Relaxed point defects in SiZn2S4 (I-42m)

Each is one defect in a periodic cell, named by the atoms that it adds and removes. Nearby atoms may have rearranged, and its site needn't be the most stable one. Unless it was free, the lattice is the bulk crystal's, which may come from another functional.

One Zn vacancy (S40Si10Zn19, net moment 2 μB), relaxed in r2SCAN:
69
Lattice="-5.4699 0 9.6767 -10.9399 5.4699 0 -19.1448 -2.735 -4.8383" pbc="T T T"
Si -19.146 -2.723 -4.815
S -25.905 1.451 -3.723
S -18.037 -1.443 -3.566
Zn -21.824 2.716 -2.468
Zn -27.404 2.754 -2.471
Zn -24.611 0.005 -2.417
Zn -13.683 -0.004 -2.416
S -20.553 -1.332 -1.102
S -15.168 -1.269 -1.137
S -9.651 -1.278 -1.111
S -28.641 1.282 -1.113
S -23.124 1.266 -1.141
S -17.736 1.332 -1.098
S -12.233 1.291 -1.111
S -15.108 4.186 -1.115
Si -21.849 -0.037 -0.031
Si -16.445 0.032 -0.027
Si -10.943 0.002 -0.007
Si -5.457 -0.004 -0.005
S -23.161 -1.291 1.102
S -17.699 -1.275 1.109
S -12.23 -1.292 1.096
S -26.062 1.288 1.096
S -20.593 1.271 1.099
S -15.131 1.284 1.106
S -9.659 1.286 1.109
S -4.182 1.279 1.116
S -17.691 4.172 1.099
S -12.245 4.177 1.108
Zn -24.613 0.007 2.414
Zn -19.155 -0.003 2.417
Zn -13.678 -0.015 2.411
Zn -8.209 -0.006 2.41
Zn -2.724 0.017 2.447
Zn -32.831 2.74 2.427
Zn -27.344 2.75 2.404
Zn -21.886 2.715 2.399
Zn -16.41 2.721 2.424
Zn -10.947 2.738 2.415
S -14.955 -1.458 3.733
S -25.896 -1.444 3.718
S -20.443 -1.449 3.747
S -23.324 1.445 3.725
S -17.865 1.443 3.732
S -12.4 1.45 3.721
S -6.919 1.443 3.72
S -28.783 1.459 3.738
S -20.436 4.012 3.713
S -14.971 4.019 3.73
Si -19.151 2.734 4.837
Si -13.679 2.739 4.837
Si -8.205 2.734 4.828
Si -30.084 2.737 4.852
Si -24.61 2.726 4.858
S -20.435 1.451 5.95
S -9.492 1.451 5.943
S -23.309 4.029 5.95
S -17.86 4.024 5.938
S -12.389 4.031 5.949
S -17.854 -1.451 5.959
S -14.954 1.458 5.962
S -25.724 1.446 6.106
Zn -13.663 -0.001 7.26
Zn -8.195 0.008 7.252
Zn -21.887 2.714 7.284
Zn -16.417 2.746 7.261
Zn -10.924 2.743 7.261
S -12.214 1.289 8.567
S -15.131 4.193 8.574
